Relaxed point defects in NaBi3O4Br2 (Cmcm)

Each is one defect in a periodic cell, named by the atoms that it adds and removes. Nearby atoms may have rearranged, and its site needn't be the most stable one. Unless it was free, the lattice is the bulk crystal's, which may come from another functional.

One interstitial Bi atom (Bi19Br12Na6O24, charge +2, atomic moments summing to 0.7 μB), loosely relaxed in r2SCAN:
61
Lattice="-8.371 -6.3583 0 8.371 -6.3583 0 0 0 11.109" pbc="T T T"
O 1.416 -9.624 1.278
O -1.443 -9.512 1.304
O -4.254 -3.264 1.279
O -1.393 -3.155 1.305
O -4.232 -9.436 1.401
O 1.391 -3.08 1.395
Bi -2.628 -10.591 2.752
Na 0.049 -8.317 2.752
Na 5.481 -8.316 2.752
Bi -5.605 -8.075 2.754
Br 2.764 -7 2.752
Br -2.721 -6.347 2.753
Br 8.258 -6.35 2.752
Na 2.766 -4.477 2.754
Bi -5.605 -4.309 2.753
Bi -0.213 -4.234 2.752
O -4.229 -9.44 4.108
O 1.395 -3.077 4.104
O 1.414 -9.624 4.226
O -1.448 -9.513 4.2
O -4.254 -3.264 4.226
O -1.395 -3.154 4.201
Bi 2.765 -8.44 5.548
Br 0.054 -6.224 5.512
Br 5.479 -6.219 5.515
Bi -0.015 -10.639 5.565
Bi -2.759 -8.325 5.58
Br -5.607 -6.365 5.554
Bi -2.828 -4.282 5.565
Bi -0.083 -1.971 5.585
Bi 2.768 -4.209 5.72
O 1.314 -9.489 6.907
O 4.215 -9.487 6.904
O -4.24 -9.376 6.894
O -1.345 -9.399 6.881
O -1.492 -3.052 6.887
O 1.406 -3.022 6.898
Bi 0.012 -8.335 8.308
Bi 5.519 -8.335 8.306
Bi -5.606 -8.231 8.307
Br -2.795 -6.357 8.306
Br 8.323 -6.357 8.311
Br 2.766 -6.098 8.306
Na -5.606 -4.348 8.305
Na -0.051 -4.297 8.309
Na 5.584 -4.292 8.306
O 1.316 -9.487 9.709
O 4.215 -9.491 9.706
O -4.246 -9.377 9.717
O -1.348 -9.41 9.727
O -1.495 -3.043 9.733
O 1.399 -3.018 9.719
Bi 2.763 -4.209 10.897
Bi -0.011 -10.641 11.048
Bi -2.755 -8.328 11.029
Bi -2.826 -4.281 11.048
Bi -0.082 -1.967 11.032
Bi 2.767 -8.439 11.065
Br -5.599 -6.366 11.06
Br 0.056 -6.223 11.098
Br 5.478 -6.224 11.1

O in place of one Br atom (Bi18Br11Na6O25, charge -1), loosely relaxed in r2SCAN:
60
Lattice="-8.371 -6.3583 0 8.371 -6.3583 0 0 0 11.109" pbc="T T T"
Bi 2.797 -4.323 0.042
Bi -0.016 -10.654 0.063
Br -5.651 -6.438 0.125
Br 5.641 -6.42 0.099
Bi -2.855 -4.317 0.056
O -4.109 -9.593 1.334
O 4.088 -9.588 1.268
O -1.458 -9.515 1.325
O 1.393 -9.488 1.312
O -1.352 -3.242 1.359
O 1.336 -3.235 1.352
Na -0.044 -8.234 2.731
Bi 2.405 -10.776 2.794
Na 5.433 -8.468 2.782
Na -5.53 -8.373 2.775
Br -2.754 -6.396 2.766
Br 2.804 -6.336 2.763
Bi -0.015 -4.342 2.774
Bi 5.648 -4.298 2.766
O 0.367 -11.59 3.129
O -1.462 -9.491 4.168
O 1.432 -9.374 4.19
O -1.345 -3.223 4.187
O 1.341 -3.226 4.193
O 4.268 -3.243 4.21
O -4.294 -3.261 4.286
Bi 0.024 -10.765 5.183
Br 5.666 -6.392 5.441
Br -5.602 -6.395 5.539
Bi -2.839 -4.311 5.499
Bi 2.803 -4.312 5.499
Bi -2.764 -8.425 5.615
Bi 2.81 -8.413 5.616
Br 0.008 -6.319 5.614
Bi -0.009 -2.095 5.586
O -1.38 -9.501 6.891
O 1.399 -9.526 6.867
O -4.093 -3.172 6.938
O -1.436 -3.165 6.885
O 1.441 -3.171 6.888
O 4.105 -3.157 6.892
Bi 0.024 -8.506 8.234
Bi -5.599 -8.442 8.324
Bi 5.598 -8.442 8.328
Br -2.871 -6.355 8.341
Br 2.895 -6.274 8.34
Na -5.588 -4.412 8.297
Na -0.008 -4.444 8.318
Na 5.585 -4.39 8.303
Br 0.014 -0.075 8.359
O -4.124 -3.178 9.714
O 1.341 -9.582 9.755
O -1.342 -9.543 9.765
O -1.455 -3.189 9.768
O 1.437 -3.188 9.763
O 4.116 -3.166 9.757
Bi 2.798 -8.453 11.046
Bi -2.789 -8.424 11.043
Br 0.007 -6.345 11.072
Bi -0.016 -2.115 11.059

O in place of one Na atom (Bi18Br12Na5O25, charge +1), loosely relaxed in r2SCAN:
60
Lattice="-8.371 -6.3583 0 8.371 -6.3583 0 0 0 11.109" pbc="T T T"
Bi -0.001 -10.615 0.01
Bi -0.001 -2.064 0.026
O -1.522 -9.615 1.258
O 1.517 -9.617 1.257
O -1.336 -3.257 1.348
O -4.206 -3.232 1.327
O 4.201 -3.231 1.335
O 1.334 -3.253 1.351
Bi -5.55 -4.374 2.619
Bi 5.544 -4.372 2.626
Na -5.571 -8.361 2.784
Na 5.559 -8.365 2.773
Br -2.875 -6.277 2.778
Br 2.867 -6.278 2.772
Bi -0.003 -4.365 2.781
Br 0.006 -0.032 2.773
O -0.005 -8.971 3.51
O -1.187 -9.592 4.113
O 1.181 -9.592 4.112
O -3.929 -9.582 4.225
O 3.921 -9.587 4.219
O -1.368 -3.234 4.203
O 1.36 -3.239 4.207
Br -5.618 -6.327 5.545
Br 5.613 -6.324 5.543
Bi -2.829 -4.262 5.537
Bi 2.824 -4.264 5.542
Bi -2.78 -8.347 5.626
Bi 2.773 -8.349 5.618
Bi -0.003 -2.095 5.561
Br -0.005 -6.203 5.684
Bi -0.002 -10.86 5.767
O -1.365 -9.554 6.853
O 1.363 -9.558 6.852
O -4.236 -9.379 6.884
O 4.232 -9.377 6.878
O -1.47 -3.136 6.903
O 1.469 -3.13 6.905
Br -0.002 -12.621 8.322
Bi -0.002 -8.366 8.348
Bi 5.603 -8.356 8.347
Br -2.847 -6.36 8.27
Br 2.843 -6.358 8.278
Na 0 -4.376 8.327
Na -5.539 -4.34 8.343
Na 5.538 -4.34 8.344
Bi -5.606 -8.354 8.355
O 4.253 -9.468 9.745
O -1.343 -9.436 9.717
O 1.338 -9.435 9.715
O -4.257 -9.47 9.751
O -1.44 -3.106 9.767
O 1.436 -3.112 9.768
Br 0 -6.305 10.943
Bi -2.806 -8.396 11.069
Bi 2.801 -8.401 11.065
Br -5.584 -6.342 11.106
Br 5.578 -6.341 11.107
Bi -2.76 -4.299 11.095
Bi 2.754 -4.3 11.101

O in place of one Na atom (Bi18Br12Na5O25, charge +3), loosely relaxed in r2SCAN:
60
Lattice="-8.371 -6.3583 0 8.371 -6.3583 0 0 0 11.109" pbc="T T T"
Bi -0.003 -10.575 0.027
Br 5.604 -6.303 0.041
Bi 0.001 -2.063 0.033
O -1.525 -9.585 1.272
O 1.534 -9.585 1.254
O -1.335 -3.255 1.348
O -4.195 -3.219 1.324
O 4.204 -3.241 1.331
O 1.332 -3.253 1.353
Bi -5.505 -4.361 2.608
Bi 5.511 -4.361 2.621
Na -5.579 -8.352 2.788
Na 5.581 -8.345 2.786
Br -2.969 -6.231 2.772
Br 2.958 -6.227 2.784
Bi -0.002 -4.381 2.777
Br -0.002 -0.013 2.752
O 0.005 -9.112 3.423
O -1.127 -9.551 4.092
O 1.137 -9.57 4.082
O -3.898 -9.579 4.236
O 3.887 -9.592 4.225
O 1.359 -3.251 4.209
O -1.365 -3.249 4.205
Br 5.621 -6.35 5.545
Br -5.635 -6.319 5.516
Bi -2.817 -4.273 5.535
Bi 2.809 -4.265 5.535
Br 0.011 -6.273 5.638
Bi -0.007 -2.114 5.565
Bi -2.824 -8.331 5.684
Bi 2.815 -8.338 5.674
Bi -0.004 -10.905 5.842
O -1.378 -9.555 6.841
O 1.368 -9.563 6.841
O -4.258 -9.382 6.892
O 4.253 -9.38 6.893
O -1.465 -3.158 6.907
O 1.46 -3.156 6.903
Br -2.822 -6.406 8.244
Br 2.816 -6.411 8.24
Br -0.004 -12.571 8.326
Bi 5.631 -8.361 8.349
Na -0.004 -4.383 8.335
Bi -5.64 -8.362 8.358
Bi -0.006 -8.343 8.355
Na -5.533 -4.343 8.352
Na 5.523 -4.336 8.359
O -1.347 -9.431 9.731
O 1.336 -9.428 9.731
O -4.279 -9.453 9.755
O 4.265 -9.465 9.753
O -1.433 -3.108 9.775
O 1.423 -3.111 9.771
Br -0.011 -6.316 10.911
Bi 2.83 -8.39 11.044
Bi -2.829 -8.39 11.056
Br -5.61 -6.311 11.082
Bi -2.736 -4.305 11.096
Bi 2.729 -4.312 11.099

O in place of one Na atom (Bi18Br12Na5O25, charge -1), loosely relaxed in r2SCAN:
60
Lattice="-8.371 -6.3583 0 8.371 -6.3583 0 0 0 11.109" pbc="T T T"
Bi 0.041 -10.665 0.009
Bi -2.762 -8.491 0.081
Br -5.501 -6.404 0.083
O -1.443 -9.717 1.31
O 1.512 -9.625 1.288
O 4.176 -9.542 1.336
O 4.266 -3.377 1.326
O -1.28 -3.277 1.345
O 1.411 -3.228 1.335
Na -5.445 -8.405 2.772
Na 5.65 -8.361 2.763
Br 2.851 -6.359 2.771
Br -2.689 -5.908 2.777
Bi 5.647 -4.42 2.769
Bi -5.589 -4.263 2.78
Bi 0.142 -4.33 2.786
Br 0.037 -0.066 2.771
O -3.229 -7.604 2.954
O -1.449 -9.715 4.233
O 4.178 -9.528 4.207
O 4.262 -3.388 4.222
O -1.275 -3.248 4.21
O 1.414 -3.218 4.228
O 1.509 -9.603 4.254
Bi -2.773 -8.456 5.422
Bi 0.04 -10.65 5.54
Bi 2.787 -8.381 5.546
Br -5.504 -6.368 5.512
Br 5.628 -6.39 5.588
Br -0.023 -6.257 5.634
Bi 2.81 -4.347 5.577
Bi -2.775 -4.234 5.587
Bi 0.047 -2.055 5.569
O -4.223 -9.499 6.878
O -1.307 -9.48 6.882
O 1.36 -9.44 6.904
O 4.242 -9.422 6.909
O -1.429 -3.076 6.915
O 1.469 -3.129 6.913
Bi -5.523 -8.406 8.325
Bi -0.017 -8.377 8.318
Bi 5.586 -8.328 8.328
Br -8.293 -6.353 8.343
Br -2.833 -6.303 8.342
Br 2.842 -6.329 8.334
Na 0.005 -4.354 8.335
Na -5.571 -4.307 8.316
Na 5.618 -4.316 8.308
O 1.347 -9.456 9.746
O 4.238 -9.439 9.741
O -4.208 -9.505 9.773
O -1.322 -9.487 9.771
O -1.431 -3.079 9.75
O 1.48 -3.132 9.759
Br -0.006 -6.259 11.024
Bi 2.782 -8.398 11.104
Br 5.623 -6.407 11.091
Bi -2.78 -4.251 11.058
Bi 2.815 -4.35 11.094
Bi 0.047 -2.07 11.102

O in place of one Na atom (Bi18Br12Na5O25, charge -3), loosely relaxed in r2SCAN:
60
Lattice="-8.371 -6.3583 0 8.371 -6.3583 0 0 0 11.109" pbc="T T T"
Bi 0.034 -10.689 0.008
Bi 2.788 -8.451 0.039
Bi -2.809 -4.341 0.041
Br 5.625 -6.48 0.073
O 1.403 -3.221 1.198
O -1.48 -9.688 1.279
O 1.499 -9.68 1.319
O 4.248 -3.468 1.252
O -1.361 -3.278 1.342
O -4.223 -3.242 1.389
Br -3.664 -6.886 2.316
Br -8.243 -6.399 2.746
Bi 5.624 -4.418 2.739
Na 2.699 -2.279 2.746
Na 5.579 -8.327 2.754
Br 2.89 -6.405 2.801
Bi -5.571 -4.337 2.819
Bi -0.192 -4.426 2.916
O -1.835 -5.443 3.729
O 4.268 -3.306 4.139
O -1.452 -9.671 4.184
O -4.185 -3.231 4.215
O -1.268 -2.931 4.219
O 1.526 -9.618 4.289
O 1.367 -3.255 4.325
Bi -2.751 -8.404 5.403
Bi -2.62 -4.333 5.385
Bi 0.031 -10.626 5.516
Bi 2.826 -4.322 5.539
Bi 2.855 -8.44 5.629
Br 5.634 -6.349 5.587
Bi 0.1 -1.985 5.63
Br -5.504 -6.282 5.658
Br 0.223 -6.286 5.94
O -4.164 -9.434 6.804
O -1.313 -9.406 6.819
O 1.35 -9.5 6.943
O 1.536 -3.169 6.941
O -1.33 -3.039 6.909
O 4.217 -9.424 7.004
Na 5.619 -4.355 8.212
Br -0.081 -12.636 8.318
Bi -5.526 -8.419 8.309
Bi -0.003 -8.397 8.337
Bi 5.61 -8.426 8.323
Br -2.744 -6.43 8.322
Na 0.002 -4.384 8.286
Br 2.954 -6.363 8.382
Na -5.556 -4.339 8.356
O -1.321 -9.58 9.697
O 4.102 -3.251 9.69
O 1.434 -3.164 9.672
O 1.352 -9.47 9.785
O -1.451 -3.254 9.757
O -4.116 -3.134 9.827
Br -5.689 -6.237 10.709
Bi -2.817 -8.549 11.075
Br -0.051 -6.362 11.073
Bi 2.716 -4.392 11.059
Bi 0.018 -2.146 11.065

O in place of one Na atom (Bi18Br12Na5O25, charge +2, atomic moments summing to 0.9 μB), loosely relaxed in r2SCAN:
60
Lattice="-8.371 -6.3583 0 8.371 -6.3583 0 0 0 11.109" pbc="T T T"
Bi -0.005 -10.604 0.016
Br -5.596 -6.325 0.014
Br 5.6 -6.325 0.007
Bi -0.001 -2.063 0.038
O -1.539 -9.627 1.26
O 1.537 -9.632 1.256
O -1.335 -3.252 1.349
O -4.182 -3.235 1.329
O 4.178 -3.238 1.329
O 1.332 -3.248 1.351
Bi -5.479 -4.388 2.6
Bi 5.474 -4.386 2.6
Na -5.579 -8.357 2.786
Na 5.578 -8.348 2.775
Br 8.368 -6.357 2.77
Br -2.913 -6.249 2.776
Br 2.91 -6.244 2.781
Bi -0.002 -4.382 2.772
O -0.002 -9.065 3.428
O -1.121 -9.52 4.062
O 1.118 -9.526 4.059
O -3.914 -9.581 4.24
O 3.907 -9.584 4.239
O -1.366 -3.235 4.197
O 1.358 -3.244 4.2
Bi -2.802 -4.273 5.533
Bi 2.797 -4.273 5.535
Br -5.602 -6.355 5.558
Br 5.599 -6.358 5.56
Br -0.003 -6.248 5.62
Bi -0.001 -2.101 5.555
Bi -2.86 -8.323 5.684
Bi 2.853 -8.325 5.68
Bi -0.002 -10.889 5.845
O -1.38 -9.554 6.826
O 1.377 -9.556 6.824
O -4.256 -9.392 6.91
O 4.254 -9.386 6.907
O -1.463 -3.141 6.902
O 1.463 -3.139 6.904
Br -0.004 -12.576 8.302
Br -2.826 -6.385 8.262
Br 2.82 -6.385 8.256
Na -0.001 -4.37 8.321
Bi -5.633 -8.353 8.366
Bi 5.627 -8.358 8.367
Bi -0.003 -8.344 8.364
Na -5.526 -4.33 8.357
Na 5.521 -4.328 8.36
O -1.349 -9.428 9.71
O 1.339 -9.428 9.71
O -4.278 -9.465 9.761
O 4.267 -9.468 9.761
O -1.427 -3.11 9.768
O 1.42 -3.113 9.766
Br -0.01 -6.334 10.948
Bi -2.81 -8.392 11.062
Bi 2.804 -8.388 11.061
Bi -2.732 -4.311 11.091
Bi 2.728 -4.317 11.093

O in place of one Na atom (Bi18Br12Na5O25, charge -2, atomic moments summing to 0.8 μB), loosely relaxed in r2SCAN:
60
Lattice="-8.371 -6.3583 0 8.371 -6.3583 0 0 0 11.109" pbc="T T T"
Bi 0.038 -10.705 0.004
Bi 2.785 -8.446 0.025
Br 5.617 -6.457 0.048
Bi -2.804 -4.33 0.035
O -1.484 -9.695 1.247
O 1.502 -9.684 1.313
O 1.358 -3.269 1.275
O 4.229 -3.345 1.271
O -1.347 -3.282 1.361
O -4.219 -3.23 1.377
Br -3.375 -6.823 2.419
Bi 5.603 -4.377 2.729
Na 2.727 -2.159 2.742
Na 5.594 -8.346 2.773
Br -8.28 -6.412 2.771
Br 2.884 -6.388 2.8
Bi -5.572 -4.326 2.806
Bi -0.131 -4.417 2.861
O -1.998 -5.443 3.625
O 4.258 -3.26 4.144
O -1.462 -9.669 4.189
O -4.198 -3.215 4.224
O -1.273 -3.07 4.243
O 1.523 -9.617 4.262
O 1.367 -3.244 4.277
Bi 0.027 -10.635 5.498
Bi -2.748 -8.42 5.455
Bi -2.708 -4.3 5.471
Bi 2.822 -4.312 5.515
Bi 2.83 -8.421 5.605
Br 5.632 -6.354 5.584
Br -5.507 -6.312 5.606
Bi 0.084 -2.026 5.623
Br 0.135 -6.238 5.841
O -4.172 -9.458 6.821
O -1.304 -9.438 6.833
O 1.357 -9.501 6.92
O 1.52 -3.168 6.933
O -1.371 -3.06 6.924
O 4.234 -9.433 6.962
Na 5.623 -4.401 8.214
Br -0.009 -12.683 8.311
Bi -5.525 -8.432 8.321
Bi 0.019 -8.404 8.324
Bi 5.604 -8.408 8.338
Br -2.779 -6.391 8.328
Na -5.556 -4.36 8.345
Na 0.008 -4.395 8.305
Br 2.91 -6.372 8.364
O -1.303 -9.597 9.676
O 4.126 -3.272 9.684
O 1.456 -3.169 9.722
O 1.358 -9.489 9.774
O -1.449 -3.214 9.772
O -4.122 -3.143 9.804
Br -5.652 -6.328 10.883
Bi -2.783 -8.546 11.012
Br -0.054 -6.351 11.06
Bi 2.744 -4.379 11.097
Bi 0.023 -2.139 11.091

O in place of one Bi atom (Bi17Br12Na6O25, charge +1, atomic moments summing to 1.7 μB), loosely relaxed in r2SCAN:
60
Lattice="-8.371 -6.3583 0 8.371 -6.3583 0 0 0 11.109" pbc="T T T"
Bi -0.005 -10.707 0.002
Bi -2.836 -8.433 0.024
Bi 2.832 -8.44 0.017
Br 0.002 -6.437 -0.001
Bi -2.793 -4.326 0.022
Bi 2.792 -4.316 0.032
O -1.455 -9.659 1.288
O 1.456 -9.662 1.289
O -1.329 -3.258 1.317
O 1.331 -3.251 1.324
O -4.225 -3.235 1.365
O 4.224 -3.234 1.369
Na -5.669 -8.331 2.737
Na 5.672 -8.336 2.725
Br -0.002 -0.036 2.725
Br -2.809 -6.362 2.803
Br 2.794 -6.361 2.799
Bi -5.589 -4.318 2.797
Bi 0 -4.333 2.786
Bi 5.594 -4.324 2.807
Na 0.001 -8.504 2.863
O -1.654 -9.429 4.089
O 1.656 -9.433 4.095
O -4.084 -3.192 4.177
O -1.319 -3.232 4.199
O 1.311 -3.233 4.204
O 4.083 -3.192 4.185
Bi -2.935 -8.389 5.395
Bi 2.943 -8.392 5.396
Bi -2.743 -4.306 5.528
Bi 2.742 -4.301 5.532
Bi -0.003 -2.007 5.546
Br -5.511 -6.417 5.553
Br 0 -6.379 5.566
Br 5.48 -6.431 5.55
O -0.004 -9.904 6.2
O -1.116 -9.541 6.904
O 1.104 -9.534 6.905
O 4.162 -9.547 6.878
O 4.19 -3.19 6.891
O -1.481 -3.104 6.879
O 1.469 -3.099 6.88
Bi -5.546 -8.423 8.335
Bi 5.542 -8.42 8.336
Br -2.751 -6.382 8.349
Na -0.001 -4.307 8.279
Br -0.007 -0.078 8.319
Br 2.742 -6.395 8.353
Na 5.593 -4.452 8.351
Na -5.621 -4.446 8.352
Bi -0.011 -8.154 8.655
O -1.354 -9.439 9.737
O 1.339 -9.43 9.741
O -1.476 -3.16 9.742
O 1.471 -3.169 9.744
O -4.163 -3.183 9.775
O 4.155 -3.178 9.783
Br -5.578 -6.372 11.062
Br 5.569 -6.374 11.059
Bi 0.001 -2.081 11.058

O in place of one Bi atom (Bi17Br12Na6O25, charge +3), loosely relaxed in r2SCAN:
60
Lattice="-8.371 -6.3583 0 8.371 -6.3583 0 0 0 11.109" pbc="T T T"
Bi -2.755 -4.341 0.009
Bi -0.009 -10.686 0.09
Br -5.581 -6.363 0.066
Br 5.571 -6.365 0.086
O -4.255 -3.304 1.346
O 4.23 -3.312 1.337
O -1.355 -3.224 1.342
O 1.324 -3.234 1.336
O -1.469 -9.606 1.361
O 1.453 -9.608 1.356
Na -0.026 -8.038 2.451
Br 8.349 -6.348 2.684
Bi -5.543 -4.412 2.697
Bi 5.51 -4.413 2.696
Na -5.54 -8.349 2.798
Na 5.507 -8.343 2.802
Br -2.809 -6.311 2.765
Br 2.804 -6.275 2.756
Bi -0.022 -4.263 2.811
O -1.142 -9.36 4.13
O 1.113 -9.364 4.119
O -3.942 -9.615 4.242
O -1.367 -3.154 4.22
O 1.333 -3.161 4.218
O 3.901 -9.632 4.251
O -0.015 -9.942 4.652
Br 5.47 -6.454 5.506
Br -5.52 -6.447 5.506
Bi -2.786 -4.257 5.534
Bi 2.773 -4.251 5.512
Bi -0.015 -1.996 5.613
Bi -2.808 -8.411 5.749
Bi 2.78 -8.428 5.75
Br -0.006 -6.307 5.655
O 4.275 -9.465 6.914
O -1.44 -3.129 6.911
O 1.439 -3.121 6.902
O 4.082 -3.123 6.907
O -1.499 -9.493 7.016
O 1.474 -9.534 7.007
Bi 0.001 -8.635 8.22
Br -2.82 -6.392 8.284
Br 2.782 -6.415 8.28
Na -5.537 -4.475 8.33
Na 5.542 -4.468 8.329
Na -0.001 -4.413 8.306
Bi -5.636 -8.39 8.351
Bi 5.627 -8.385 8.356
Br 0.007 -0.046 8.47
O -1.312 -9.584 9.805
O 1.309 -9.592 9.807
O -4.113 -3.165 9.767
O -1.437 -3.152 9.778
O 4.097 -3.165 9.756
O 1.426 -3.147 9.767
Bi -2.818 -8.472 11.045
Bi 2.806 -8.472 11.044
Br -0.006 -6.399 11.035
Bi 2.736 -4.341 11.108
Bi -0.01 -2.08 11.092

O in place of one Bi atom (Bi17Br12Na6O25, charge -1), loosely relaxed in r2SCAN:
60
Lattice="-8.371 -6.3583 0 8.371 -6.3583 0 0 0 11.109" pbc="T T T"
Bi -2.8 -8.45 0.002
Bi 2.795 -8.45 0
Br -0.003 -6.401 0.036
Bi -2.812 -4.317 0.052
Bi 2.805 -4.314 0.053
O -1.45 -9.68 1.256
O 1.446 -9.682 1.252
O -1.342 -3.251 1.342
O 1.334 -3.249 1.343
O -4.139 -9.566 1.385
O 4.132 -9.565 1.384
Br -0.005 -0.124 2.697
Na -0.003 -8.466 2.787
Na -5.642 -8.335 2.785
Na 5.631 -8.34 2.785
Br -2.795 -6.339 2.774
Br 2.789 -6.332 2.777
Bi -5.597 -4.312 2.822
Bi -0.004 -4.327 2.808
Bi 5.591 -4.309 2.825
O -1.633 -9.375 4.006
O 1.633 -9.366 3.999
O -4.14 -3.222 4.228
O -1.326 -3.224 4.221
O 1.317 -3.226 4.221
O 4.131 -3.216 4.227
Bi -2.812 -8.411 5.454
Bi 2.808 -8.409 5.457
Bi -2.786 -4.307 5.549
Bi 2.78 -4.305 5.548
Br -5.552 -6.395 5.562
Br 5.544 -6.402 5.572
Br -0.003 -6.326 5.609
Bi -0.005 -2.012 5.565
O -0.003 -9.895 6.106
O -1.168 -9.486 6.908
O 1.162 -9.489 6.91
O -4.202 -3.207 6.923
O 4.198 -3.206 6.924
O -1.472 -3.107 6.891
O 1.467 -3.101 6.89
Bi -5.525 -8.441 8.327
Bi 5.52 -8.441 8.325
Na -5.671 -4.449 8.289
Na 5.666 -4.449 8.291
Na -0.002 -4.318 8.295
Br -0.004 -0.105 8.329
Br -2.741 -6.369 8.375
Br 2.731 -6.371 8.379
Bi -0.003 -8.233 8.494
O -1.34 -9.457 9.714
O 1.336 -9.456 9.712
O -4.178 -3.196 9.788
O -1.491 -3.18 9.756
O 1.484 -3.182 9.756
O 4.173 -3.192 9.788
Br 5.563 -6.386 11.043
Bi -0.004 -10.709 11.067
Br -5.569 -6.391 11.05
Bi -0.004 -2.097 11.07

O in place of one Bi atom (Bi17Br12Na6O25, charge -3), loosely relaxed in r2SCAN:
60
Lattice="-8.371 -6.3583 0 8.371 -6.3583 0 0 0 11.109" pbc="T T T"
Br -5.513 -6.452 0.026
Br 5.578 -6.43 0.013
Br 0.008 -6.372 0.055
Bi -2.807 -4.288 0.069
Bi 2.833 -4.316 0.089
O -1.378 -9.802 1.212
O 1.436 -9.688 1.207
O -4.075 -9.599 1.405
O 4.103 -9.521 1.363
O -1.329 -3.203 1.361
O 1.365 -3.233 1.375
Na 0.063 -8.375 2.646
Br 2.817 -6.256 2.731
Br -2.84 -6.007 2.727
Br 0.042 -0.165 2.742
Bi -2.706 -10.556 2.849
Bi 2.746 -10.625 2.841
Na -5.59 -8.359 2.812
Na 5.583 -8.335 2.819
Bi -0.006 -4.3 2.827
O -1.904 -8.783 3.545
O 1.607 -9.273 3.954
O -1.324 -3.179 4.229
O -4.179 -3.268 4.263
O 4.139 -3.25 4.3
O 1.337 -3.237 4.255
Bi -2.811 -8.364 5.434
Bi 2.745 -8.404 5.539
Bi -2.76 -4.3 5.55
Br 5.613 -6.472 5.579
Br -5.602 -6.356 5.564
Br -0.001 -6.307 5.591
Bi 2.791 -4.322 5.614
Bi 0.026 -2.008 5.593
O -1.303 -9.808 5.822
O 1.561 -9.449 6.92
O -4.037 -3.168 6.92
O -1.372 -3.135 6.916
O 1.464 -3.112 6.929
O 4.134 -3.213 6.98
O -1.287 -9.951 7.291
Bi 0.111 -8.568 8.163
Na -5.52 -4.424 8.227
Bi 5.618 -8.433 8.311
Na 0.029 -4.38 8.347
Bi -5.517 -8.439 8.35
Br -2.783 -6.299 8.419
Br 2.822 -6.249 8.415
Na 5.452 -4.568 8.413
Br 0.071 -0.205 8.365
O -1.292 -9.598 9.749
O 1.373 -9.612 9.679
O -4.134 -3.162 9.767
O -1.433 -3.176 9.779
O 1.501 -3.196 9.792
O 4.184 -3.18 9.83
Bi 0.043 -10.812 11.016
Bi 2.753 -8.48 11.035
Bi -2.667 -8.526 11.077
Bi 0.031 -2.087 11.086

O in place of one Bi atom (Bi17Br12Na6O25, charge -5), relaxed in r2SCAN:
60
Lattice="-8.371 -6.3583 0 8.371 -6.3583 0 0 0 11.109" pbc="T T T"
Bi -0.069 -10.759 0.029
Bi -2.753 -8.457 0.006
Br -5.607 -6.407 0.03
Bi -2.861 -4.298 0.019
Bi 2.766 -4.243 0.026
Bi 2.708 -8.581 0.103
Br 0.007 -6.437 0.226
O -4.266 -3.306 1.342
O -1.395 -3.237 1.315
O 1.26 -3.178 1.324
O 1.368 -9.803 1.401
O -1.491 -9.655 1.353
O -4.182 -9.511 1.377
Br 7.491 -6.53 2.533
Na -5.567 -8.288 2.71
Na 5.407 -8.489 2.807
Br 2.787 -6.359 2.78
Br -2.802 -6.305 2.787
Bi -0.086 -4.249 2.826
Na 0.032 -8.562 2.866
Bi 5.5 -4.199 2.933
Bi -5.767 -4.627 3.084
O -6.602 -6.673 3.787
O -1.641 -9.322 4.097
O 1.349 -3.153 4.102
O 1.462 -9.66 4.233
O -1.324 -3.069 4.155
O -4.264 -9.433 4.336
O -4.24 -3.352 4.31
Bi 0.442 -1.417 5.06
Bi 2.66 -8.513 5.582
Br 0.007 -6.292 5.566
Bi 2.753 -4.153 5.596
Bi -2.655 -4.141 5.6
Bi -2.696 -8.354 5.665
Br 5.452 -6.171 5.723
Br -5.29 -6.069 6.335
O 1.512 -2.741 6.739
O 4.252 -9.427 6.93
O -4.247 -9.47 7.007
O -1.446 -9.364 7.028
O -1.474 -2.952 6.952
O 1.459 -9.369 7.09
Na 0.036 -4.089 8.16
Bi -0.004 -8.434 8.269
Bi -5.548 -8.296 8.335
Bi 5.567 -8.332 8.284
Na 5.603 -4.352 8.308
Br 8.32 -6.393 8.404
Br 2.571 -6.084 8.401
Na -5.597 -4.251 8.381
Br -2.561 -6.254 8.523
O 1.417 -3.097 9.74
O -1.363 -9.556 9.813
O -4.233 -9.481 9.818
O 4.201 -9.488 9.783
O -1.489 -3.117 9.767
O 1.293 -9.621 9.852
Br 5.345 -6.239 10.9
Bi -0.069 -2.053 11.059

O in place of one Bi atom (Bi17Br12Na6O25, charge +2, atomic moments summing to 2.5 μB), loosely relaxed in r2SCAN:
60
Lattice="-8.371 -6.3583 0 8.371 -6.3583 0 0 0 11.109" pbc="T T T"
Bi -2.752 -4.337 0.002
Bi 2.724 -4.337 0.005
Bi -0.012 -2.062 0.005
Bi -0.017 -10.714 0.07
Br -5.568 -6.377 0.079
Br 5.54 -6.378 0.069
O -4.248 -3.308 1.345
O 4.222 -3.312 1.343
O -1.356 -3.246 1.345
O -1.48 -9.607 1.364
O 1.45 -9.616 1.357
O 1.334 -3.24 1.35
Na -0.007 -8.074 2.462
Bi -5.556 -4.414 2.685
Bi 5.53 -4.408 2.689
Br -0.023 -0.024 2.745
Na -5.546 -8.358 2.799
Na 5.529 -8.354 2.788
Br -2.803 -6.322 2.775
Br 2.785 -6.326 2.778
Bi -0.012 -4.283 2.798
O -1.138 -9.398 4.122
O 1.12 -9.397 4.116
O -3.93 -9.604 4.246
O -1.367 -3.176 4.215
O 1.347 -3.186 4.218
O 3.914 -9.615 4.252
O -0.009 -9.992 4.649
Br -5.495 -6.452 5.528
Br 5.484 -6.438 5.524
Bi -2.789 -4.246 5.533
Bi 2.775 -4.25 5.535
Bi -0.005 -1.987 5.585
Bi -2.824 -8.379 5.741
Bi 2.802 -8.388 5.736
Br 0.006 -6.323 5.663
O -4.291 -9.445 6.915
O 4.277 -9.445 6.91
O -1.446 -3.118 6.906
O 1.432 -3.12 6.906
O -1.487 -9.467 6.994
O 1.476 -9.476 6.986
Bi -0.002 -8.617 8.233
Br -2.82 -6.373 8.299
Br 2.799 -6.374 8.297
Na -5.556 -4.444 8.311
Na -0.008 -4.395 8.307
Na 5.537 -4.433 8.311
Bi -5.662 -8.386 8.365
Bi 5.638 -8.385 8.365
Br -0.012 -0.046 8.392
O -1.339 -9.578 9.795
O 1.315 -9.591 9.79
O -4.114 -3.164 9.763
O -1.441 -3.151 9.769
O 1.416 -3.158 9.771
O 4.089 -3.165 9.767
Br -0.015 -6.405 11.042
Bi -2.824 -8.481 11.053
Bi 2.796 -8.483 11.051
